Relaxed crystal structures

Th2ZnSi3 (P-6m2), relaxed in r2SCAN:
{"group": "P-6m2", "cell": {"a": 4.143, "c": 8.391}, "sites": [["Th", "2g", 0, 0, 0.2648], ["Zn", "1c", "1/3", "2/3", 0], ["Si", "1d", "1/3", "2/3", 0.5], ["Si", "1e", "2/3", "1/3", 0], ["Si", "1f", "2/3", "1/3", 0.5]]}

Th3Si4 (P-4m2), relaxed in r2SCAN:
{"group": "P-4m2", "cell": {"a": 4.217, "c": 8.948}, "sites": [["Th", "1a", 0, 0, 0], ["Th", "2g", 0, 0.5, 0.6299], ["Si", "2g", 0, 0.5, 0.2791], ["Si", "2f", 0.5, 0.5, 0.1315]]}

Th2ZnSi2 (Immm), relaxed in r2SCAN:
{"group": "Immm", "cell": {"a": 4.144, "b": 5.886, "c": 9.117}, "sites": [["Th", "4j", 0.5, 0, 0.286], ["Zn", "2a", 0, 0, 0], ["Si", "4h", 0, 0.2084, 0.5]]}

Th2ZnSi3 (Imm2), relaxed in r2SCAN:
{"group": "Imm2", "cell": {"a": 4.227, "b": 4.182, "c": 14.088}, "sites": [["Th", "2a", 0, 0, 0], ["Th", "2b", 0, 0.5, 0.2602], ["Si", "2a", 0, 0, 0.4216], ["Zn", "2a", 0, 0, 0.5902], ["Si", "2b", 0, 0.5, 0.6721], ["Si", "2b", 0, 0.5, 0.84]]}

Th2Si (I4/m), relaxed in r2SCAN:
{"group": "I4/m", "cell": {"a": 7.375, "c": 6.014}, "sites": [["Th", "8h", 0.1712, 0.6597, 0], ["Si", "4e", 0, 0, 0.2213]]}
